Relaxed crystal structures

MoAl2 (C2/c), relaxed in r2SCAN:
{"group": "C2/c", "cell": {"a": 4.907, "b": 8.299, "c": 4.885, "beta": 114.72}, "sites": [["Mo", "4e", 0, 0.898, 0.25], ["Al", "4e", 0, 0.2361, 0.25], ["Al", "4e", 0, 0.571, 0.25]]}

MoSb2 (C2/m), relaxed in r2SCAN:
{"group": "C2/m", "cell": {"a": 10.039, "b": 3.579, "c": 8.274, "beta": 119.9}, "sites": [["Mo", "4i", 0.1511, 0, 0.198], ["Sb", "4i", 0.1512, 0, 0.5388], ["Sb", "4i", 0.4038, 0, 0.107]]}

Mo3Sb7 (Im-3m), relaxed in r2SCAN:
{"group": "Im-3m", "cell": {"a": 9.62}, "sites": [["Mo", "12e", 0.342, 0, 0], ["Sb", "12d", 0.25, 0, 0.5], ["Sb", "16f", 0.1607, 0.1607, 0.1607]]}
